Relaxed structures: amorphous Bi45Hf6Si5Te44 oxide

A learned potential made each cell by melting and quenching, and DFT then relaxed it at 0 K.

A cell of the glass, with its volume free (Bi16Hf2O64Si2Te16), relaxed in r2SCAN+rVV10:
100
Lattice="11.9435 0 0 0 11.9435 0 0 0 11.9435" pbc="T T T"
O 1.302 9.575 0.165
O 1.905 5.195 0.34
Te 10.494 3.163 0.501
O 4.464 6.657 0.47
Te 8.608 8.192 0.593
Bi 3.391 8.619 0.595
O 11.039 4.934 0.737
O 2.428 1.27 0.757
Si 4.016 1.45 0.906
O 7.571 0.548 0.995
O 10.229 0.457 0.973
O 4.474 3.014 0.96
Bi 6.659 3.438 1.277
Te 0.587 6.227 1.345
O 8.473 6.49 1.275
Bi 0.552 0.142 1.413
O 10.19 8.911 1.399
O 9.157 3.194 1.816
O 7.279 8.799 1.82
O 11.786 2.356 1.857
O 2.248 7.355 1.872
O 4.529 0.694 2.291
Bi 6.103 10.988 2.272
Bi 3.971 5.704 2.46
O 6.105 4.996 2.597
O 0.917 5.274 2.904
Te 1.566 3.006 2.955
O 11.515 10.694 3.119
Bi 8.907 1.389 3.244
O 6.961 2.283 3.156
O 4.967 7.443 3.204
Bi 7.055 7.062 3.286
Te 11.037 8.923 3.337
O 1.31 1.07 3.415
O 7.627 11.452 3.72
O 9.27 8.973 3.943
O 4.738 10.537 3.952
O 3.156 2.975 4.279
Bi 3.597 0.592 4.418
O 0.593 3.334 4.578
O 6.901 8.668 4.889
O 3.025 5.71 4.966
O 8.729 2.368 5.193
Bi 6.717 3.059 5.219
Hf 8.199 10.205 5.245
O 5.42 1.359 5.336
Te 1.725 7.08 5.292
O 11.486 8.743 5.417
Bi 11.807 1.174 5.552
Bi 5.011 9.373 5.698
O 9.997 11.186 5.708
O 0.786 11.103 5.896
Bi 2.112 3.915 6.06
O 1.894 1.502 6.341
O 0.682 5.858 6.294
O 6.592 10.822 6.432
O 3.924 11.318 6.644
O 2.544 7.904 6.749
Te 11.307 10.169 6.71
O 11.636 3.121 7.017
O 8.913 9.199 6.953
Hf 5.603 0.503 7.234
Te 9.933 3.86 7.179
O 6.806 2.136 7.349
Te 9.194 7.398 7.363
O 11.489 0.388 7.875
Te 2.425 0.505 7.921
O 3.953 1.566 8.037
O 9.43 2.489 8.355
O 10.381 5.249 8.446
O 10.656 7.849 8.435
O 5.448 8.854 8.525
O 7.854 7.403 8.676
Bi 3.128 9.284 8.745
O 7.694 4.612 8.806
Bi 0.326 6.315 8.873
O 6.04 0.183 9.234
O 1.515 1.813 9.158
O 0.973 9.371 9.206
Bi 7.528 2.412 9.374
Te 11.576 1.315 9.515
Te 6.912 9.158 9.63
O 3.22 4.781 9.848
O 3.611 11.134 9.873
O 0.462 4.356 10.027
O 9 0.825 10.385
Te 8.237 5.423 10.425
Bi 4.871 6.314 10.363
Si 5.064 11.594 10.432
O 3.281 8.007 10.466
O 0.029 11.84 10.671
Te 11.929 9.265 10.795
Te 2.026 3.825 10.889
O 0.065 7.344 10.854
O 6.616 7.792 10.884
O 5.869 10.281 11.024
O 8.91 3.77 11.078
O 6.55 4.998 11.201
O 4.869 0.729 11.629
Te 8.88 11.66 11.87

A cell of the glass, with its volume free (Bi16Hf2O64Si2Te16), relaxed in r2SCAN+rVV10:
100
Lattice="11.7338 0 0 0 11.7338 0 0 0 11.7338" pbc="T T T"
O 5.61 2.202 0.222
O 10.147 8.362 0.218
O 5.977 10.874 0.208
O 1.595 3.041 0.549
O 8.023 3.293 0.471
O 5.755 4.846 0.536
Te 4.518 8.578 0.474
O 0.699 9.731 0.459
Bi 3.562 4.642 0.564
O 9.705 5.748 0.784
Te 10.454 10.126 0.822
Si 6.455 3.436 0.932
O 3.416 7.157 1.031
Bi 8.297 7.533 1.056
Bi 4.397 0.57 1.213
O 8.456 9.848 1.317
Te 9.401 2.032 1.567
O 3.763 9.862 1.636
O 1.982 0.134 1.816
O 3.558 2.678 2.135
O 0.749 6.904 2.238
O 7.912 1.244 2.428
Bi 1.548 9.811 2.451
O 6.319 3.407 2.577
O 11.019 9.862 2.621
Bi 1.506 2.008 2.675
Bi 7.036 10.668 2.712
O 10.575 0.802 2.764
O 9.508 3.379 2.846
Bi 10.955 5.514 2.821
O 9.403 7.117 2.993
O 4.203 4.961 3.064
O 6.39 8.693 3.213
Bi 2.469 6.731 3.472
Te 5.909 5.606 3.617
O 8.771 10.415 3.929
O 1.387 4.894 4.044
Hf 4.324 3.008 4.092
O 2.935 1.506 4.311
Bi 7.648 2.625 4.29
Te 10.238 11.461 4.396
O 5.686 1.567 4.474
O 4.972 6.774 4.742
Bi 4.229 11.321 4.737
O 1.272 8.032 4.832
Te 9.561 7.845 4.862
O 5.948 4.287 4.961
O 10.416 6.134 5.1
O 1.962 10.757 5.116
O 9.14 1.085 5.185
Hf 5.966 8.495 5.223
O 7.805 7.38 5.287
Si 1.588 4.213 5.539
O 4.035 9.175 5.503
O 6.393 10.488 5.457
O 0.532 2.96 5.578
O 3.155 3.815 5.63
Te 1.839 9.185 6.202
O 9.683 3.65 6.264
O 9.418 10.563 6.423
O 11.71 9.685 6.49
O 4.121 0.334 6.739
O 1.162 5.254 6.738
Te 10.776 2.222 6.809
Bi 7.504 11.465 7.093
Te 2.361 0.936 7.154
Bi 10.792 5.431 7.227
O 9.82 7.854 7.167
O 5.985 8.12 7.274
Te 10.248 9.566 7.841
O 9.289 1.198 8.121
O 3.296 7.382 8.2
O 11.224 3.3 8.313
O 2.074 11.201 8.33
O 2.883 2.159 8.454
Bi 3.396 5.326 8.458
Bi 4.318 9.143 8.528
O 8.217 9.899 8.474
Te 6.867 7.021 8.628
O 5.632 5.643 8.751
O 7.102 2.54 9.144
O 6.034 11.188 9.192
O 0.674 8.403 9.356
Bi 4.828 2.031 9.752
Te 8.739 1.989 9.758
O 5.955 8.215 9.827
O 10.944 6.113 9.923
O 1.988 5.825 10.192
O 3.897 3.893 10.288
Te 7.188 10.447 10.466
O 0.315 1.173 10.58
Te 0.761 3.02 10.59
O 8.198 6.652 10.623
Bi 1.76 11.165 10.554
O 8.305 0.345 10.691
Te 9.457 5.16 10.747
Te 0.738 7.186 10.714
O 3.498 9.207 10.728
O 3.469 0.73 11.059
O 10.905 3.678 11.408

A cell of the glass, with its volume free (Bi16Hf2O62Si2Te15), relaxed in r2SCAN+rVV10:
97
Lattice="11.6806 0 0 0 11.6806 0 0 0 11.6806" pbc="T T T"
Hf 5.997 2.713 0.209
O 1.335 3.624 0.29
O 3.686 9.115 0.266
O 0.9 9.464 0.474
Bi 9.304 2.108 0.604
O 9.152 8.418 0.579
O 2.9 0.333 0.815
Si 6.575 11.467 0.795
Hf 5.599 8.644 0.918
O 4.357 6.803 1.11
O 7.579 3.306 1.219
O 4.198 2.936 1.424
O 5.657 0.891 1.571
Bi 2.41 8.173 1.627
O 7.067 10.168 1.654
Te 0.432 10.83 1.679
Si 0.924 3.345 1.84
O 11.025 3.026 2.027
O 6.824 7.457 2.119
Te 3.591 1.352 2.24
O 1.767 2.058 2.492
Bi 5.782 5.652 2.515
O 10.756 9.918 2.638
O 9.44 6.558 2.675
Bi 8.658 8.647 2.672
O 8.826 1.292 2.754
O 4.507 9.022 2.759
O 1.352 4.559 2.9
O 1.785 10.144 2.898
Te 11.262 6.319 3.042
Te 10.6 0.871 3.808
Bi 8.717 3.763 3.889
Te 7.359 0.506 4.09
O 4.641 6.576 4.119
O 10.789 4.971 4.27
O 7.086 5.321 4.329
O 7.048 2.326 4.444
O 11.504 7.478 4.531
O 9.194 11.406 4.542
Te 4.49 8.41 4.56
O 10.23 2.334 4.934
Bi 0.774 3.719 4.988
O 6.186 9.033 5.007
Bi 0.834 9.767 4.997
O 0.063 0.158 5.265
Te 4.682 3.339 5.332
O 8.762 7 5.814
O 2.774 10.714 5.809
O 4.305 1.592 5.941
O 2.972 4.04 5.878
O 7.257 0.181 5.979
O 8.635 4.232 6.058
Te 7.437 5.683 6.217
O 10.529 9.352 6.29
O 0.578 5.137 6.536
Bi 10.722 7.201 6.62
O 5.67 4.006 6.742
Bi 2.205 0.819 6.769
O 1.521 8.148 6.791
Bi 5.895 10.504 6.978
Bi 9.526 11.086 6.95
O 4.568 7.526 7.162
Bi 2.395 5.573 7.639
O 7.864 9.848 7.672
Te 2.469 9.363 7.873
O 1.144 10.789 7.859
O 3.589 0.444 8.403
O 7.986 5.123 8.547
O 6.285 0.392 8.561
Te 5.591 7.278 8.704
Te 5.022 1.763 8.758
Te 8.258 3.306 8.782
O 2.305 3.913 9.042
O 5.656 9.185 9.015
O 0.664 6.166 9.133
O 10.077 10.843 9.168
O 0.09 1.562 9.36
O 1.913 8.703 9.55
O 8.926 7.849 9.624
O 4.084 6.652 9.663
O 6.721 2.847 9.842
Bi 7.794 9.721 9.888
Bi 0.396 3.781 10.008
Te 11.634 11.479 10.023
O 9.403 3.395 10.258
Te 0.301 7.554 10.386
O 4.699 1.451 10.615
Bi 3.61 10.966 10.766
O 6.715 7.954 11.065
O 10.589 6.274 11.186
Te 8.703 6.857 11.239
Bi 3.572 5.333 11.322
O 5.518 4.593 11.547
O 5.637 10.569 11.452
O 1.543 6.884 11.637
O 10.707 0.097 11.655
O 7.576 0.738 11.652

A cell of the glass, with its volume free (Bi16Hf3O64SiTe16), relaxed in r2SCAN+rVV10:
100
Lattice="11.7833 0 0 0 11.7833 0 0 0 11.7833" pbc="T T T"
O 2.408 7.616 0.029
O 7.973 2.823 0.702
O 9.605 5.027 0.65
Te 10.049 7.853 0.775
Te 7.815 4.7 0.904
Hf 1.591 5.988 0.918
O 3.556 5.314 1.137
O 10.135 0.893 1.232
Te 11.319 2.818 1.157
O 1.913 10.245 1.236
Te 4.006 3.454 1.293
O 4.971 8.379 1.328
O 11.574 6.921 1.397
Bi 3.058 0.15 1.513
Te 6.263 9.897 1.472
O 0.993 1.714 1.725
O 0.652 4.338 1.695
O 7.712 11.551 1.695
O 10 9.31 2.01
O 4.964 11.025 2.185
O 5.458 3.671 2.452
Te 8.821 1.057 2.557
O 9.112 7.049 2.628
O 10.485 2.951 2.837
Bi 5.609 6.97 2.988
O 6.791 8.921 3.023
O 1.55 6.379 3.125
O 3.055 3.207 3.272
Bi 11.142 5.812 3.445
O 2.373 0.263 3.632
O 9.872 11.769 3.788
Bi 1.335 2.12 3.945
O 3.76 7.551 3.9
Te 9.462 8.515 3.851
O 11.276 8.014 4.075
Bi 1.507 10.306 4.658
Bi 4.637 3.626 4.788
Te 2.496 6.343 4.78
O 6.179 7.08 5.075
O 7.727 0.188 5.197
O 9.317 6.897 5.192
O 5.127 1.653 5.333
O 7.227 4.767 5.337
Si 9.345 0.136 5.37
Te 8.406 3.255 5.374
O 0.532 5.557 5.419
O 2.55 3.095 5.848
Te 5.625 9.036 5.778
O 0.702 0.206 5.86
O 1.863 7.762 5.861
O 3.165 10.27 5.903
O 9.83 1.596 5.988
O 9.997 10.681 6.178
Hf 7.742 6.531 6.325
O 9.614 4.275 6.413
Hf 6.383 0.723 6.633
O 7.333 8.568 6.564
O 7.427 2.591 6.845
Bi 11.672 3.554 6.857
Bi 11.371 7.138 6.917
O 5.818 10.599 7.015
O 4.666 8.08 7.084
O 0.477 9.603 7.104
Te 3.426 2.032 7.292
O 4.658 3.504 7.312
Te 11.608 11.335 7.444
Bi 2.738 9.027 7.593
O 7.94 0.266 7.945
O 9.153 7.196 7.861
O 11.485 5.242 8.111
O 7.207 5.626 8.281
O 5.155 1.091 8.401
Bi 8.925 1.992 8.644
Bi 7.762 9.893 8.561
O 1.546 11.705 8.579
O 11.481 2.284 8.669
O 1.228 7.304 8.715
O 2.606 2.799 8.826
Te 1.831 5.529 9.061
Bi 5.571 4.25 9.305
O 9.742 10.332 9.443
Te 4.49 11.154 9.378
Te 8.492 6.408 9.533
O 3.621 6.051 9.55
O 7.119 2.729 9.652
Bi 1.201 1.514 9.97
O 7.526 7.917 10.023
O 6.238 10.899 10.067
O 3.902 9.336 10.3
O 8.823 0.866 10.594
O 3.763 0.326 10.826
O 1.217 5.235 10.836
O 11.593 11.685 10.896
O 7.16 5.324 10.983
Bi 4.492 7.485 11.085
Bi 1.492 9.52 11.096
Te 9.853 11.096 11.193
Bi 6.679 1.491 11.327
O 11.225 8.857 11.426
O 5.208 3.357 11.503

A cell of the glass, with its volume free (Bi16Hf2O64Si2Te16), relaxed in r2SCAN+rVV10:
100
Lattice="11.7657 0 0 0 11.7657 0 0 0 11.7657" pbc="T T T"
O 7.428 0.527 0.213
O 10.383 1.271 0.189
O 5.646 8.012 0.209
O 0.148 8.977 0.22
O 9.39 10.238 0.3
O 5.836 3.533 0.429
Si 6.899 4.682 0.833
O 2.834 7.261 0.753
O 0.672 11.461 0.982
O 8.392 3.977 1.065
Bi 5.607 1.649 1.395
O 3.339 1.733 1.353
Te 8.363 11.195 1.524
O 6.868 9.998 1.551
Bi 1.878 5.679 1.739
O 3.111 10.233 1.737
O 11.148 4.203 1.771
Bi 0.539 1.79 2.211
O 9.392 6.374 2.196
O 6.476 5.377 2.259
Te 1.243 10.161 2.369
Te 9.516 4.512 2.557
O 3.75 4.909 2.575
Bi 7.707 7.752 2.581
O 0.97 7.118 2.927
O 9.022 9.409 2.945
O 10.394 1.569 3.107
Te 4.248 9.483 3.237
O 1.45 0.051 3.35
O 5.577 2.943 3.363
Te 5.21 4.763 3.712
O 4.787 11.223 3.695
O 1.415 2.661 4.041
O 4.987 6.711 4.111
O 2.581 9.36 4.09
Bi 3.64 1.304 4.341
O 11.685 9.567 4.403
Si 9.778 1.49 4.618
O 8.38 2.328 4.591
O 7.916 7.458 4.75
O 6.693 4.945 4.898
Bi 1.044 7.678 4.929
Bi 9.666 9.527 5.014
O 9.53 11.744 5.128
Te 0.264 3.77 5.156
O 1.611 5.312 5.161
O 4.207 4.169 5.262
O 5.082 9.018 5.313
O 10.572 7.306 5.358
O 10.905 2.137 5.649
O 5.264 1.121 5.748
Te 9.106 6.125 5.736
Te 5.573 7.261 5.859
O 2.743 0.143 5.967
Bi 6.856 2.858 5.988
Bi 6.454 11.187 6.027
Te 0.869 11.553 5.971
O 1.452 3.267 6.619
Hf 2.928 4.915 6.639
O 3.934 6.717 6.657
O 11.031 4.903 6.78
O 1.31 9.86 6.792
O 7.603 0.91 7.185
O 8.451 3.75 7.274
O 8.665 6.756 7.384
O 0.755 0.715 7.617
O 10.507 10.28 7.563
O 5.587 10.776 7.882
Bi 9.672 0.743 7.971
O 1.625 6.014 7.994
O 3.415 3.561 8.115
Te 11.73 9.001 8.173
Bi 3.451 10.546 8.236
Hf 1.758 2.249 8.53
Te 11.653 5.481 8.457
O 6.313 5.136 8.635
Te 8.031 4.235 9.018
O 3.105 0.716 9.066
O 0.435 3.813 9.12
O 1.094 9.82 9.422
O 9.607 2.599 9.516
O 6.893 2.781 9.467
Bi 7.088 0.296 9.634
O 10.426 8.493 9.734
Bi 4.766 3.856 9.852
O 0.345 1.471 10.008
Bi 6.16 7.092 9.997
O 4.252 6.127 10.092
O 4.039 9.312 10.17
O 6.775 9.896 10.377
Bi 2.588 7.549 10.492
O 2.595 2.736 10.578
Te 10.934 2.705 10.859
O 0.311 6.41 10.975
Bi 11.175 11.033 11.032
O 4.878 1.145 11.091
Te 2.998 1.034 11.315
O 7.075 5.719 11.377
Te 10.74 7.654 11.432
Te 5.412 9.838 11.642

A cell of the glass, with its volume free (Bi16Hf2O62Si2Te15), relaxed in r2SCAN+rVV10:
97
Lattice="11.6479 0 0 0 11.6479 0 0 0 11.6479" pbc="T T T"
O 0.923 1.826 0.261
O 2.722 6.236 0.289
O 4.513 8.334 0.602
O 9.128 8.368 0.686
Si 8.316 3.837 0.845
O 7.543 5.306 1.045
Hf 9.563 6.381 1.043
Te 6.104 9.391 1.013
Te 9.854 10.101 1.009
Bi 2.23 8.61 1.116
O 11.516 6.544 1.201
O 10.242 1.303 1.275
Te 5.251 1.897 1.315
O 9.818 4.294 1.277
O 1.517 10.919 1.379
O 8.237 10.86 1.524
O 3.646 1.042 1.773
Te 11.519 2.587 1.898
O 7.698 2.745 1.853
O 5.049 3.35 2.502
O 5.172 10.179 2.511
Bi 3.026 4.62 2.588
O 4.544 6.075 2.571
O 6.228 0.888 2.912
Bi 8.549 1.187 3.092
O 1.041 1.578 3.055
Bi 6.481 5.446 3.081
O 9.071 6.571 3.097
O 6.688 7.662 3.236
O 2.768 9.136 3.307
Bi 2.393 11.338 3.434
O 10.33 2.62 3.592
O 1.957 6.308 3.601
Te 8.432 8.297 3.745
O 0.235 10.515 3.685
Si 5.801 11.131 3.698
Bi 11.529 5.932 3.917
O 10.949 8.05 4.315
O 7.115 10.484 4.368
O 3.638 4.155 4.649
Bi 3.368 7.751 4.749
O 4.627 11.589 4.715
O 0.931 3.833 4.801
O 7.72 2.201 4.969
Bi 0.239 1.825 5.123
Te 0.216 9.551 5.297
Bi 5.496 2.466 5.398
O 8.183 7.917 5.553
O 6.474 4.484 5.655
O 1.737 10.876 5.742
Bi 8.662 3.902 5.833
O 1.51 8.203 5.783
O 11.238 5.683 6.115
O 2.238 2.114 6.217
Te 2.493 3.985 6.167
O 4.456 9.178 6.184
Bi 6.731 9.414 6.621
O 10.009 2.27 6.751
Bi 3.618 11.053 6.848
O 4.23 3.541 7.095
O 6.126 1.157 7.195
Te 10.638 7.107 7.158
Te 9.376 0.551 7.346
O 7.802 3.791 7.836
Bi 5.928 4.997 7.88
O 9.21 6.123 7.875
O 6.589 7.588 7.93
O 10.977 0.102 8.22
O 8.334 9.557 8.295
O 0.226 7.002 8.568
O 2.904 9.85 8.604
O 5.546 10.615 8.574
O 8.63 1.132 8.931
Te 6.078 0.872 9.054
Bi 0.849 9.564 9.109
O 5.605 3.111 9.305
Te 7.851 8.01 9.314
O 4.184 1.006 9.444
Te 8.943 4.571 9.432
Te 3.741 3.04 9.736
O 3.848 5.059 9.652
O 7.372 5.58 9.686
O 3.886 7.592 9.792
Hf 4.475 9.528 9.997
Bi 10.593 0.982 10.403
O 6.392 8.547 10.424
O 0.797 11.38 10.373
O 9.848 5.991 10.692
Bi 0.534 6.207 10.748
O 8.311 3.354 10.936
O 0.762 8.314 10.882
O 9.788 10.686 10.861
Te 4.4 6.311 11.061
O 2.893 10.03 11.172
O 5.489 10.73 11.487
Te 2.235 0.325 11.607
O 4.022 3.105 11.617
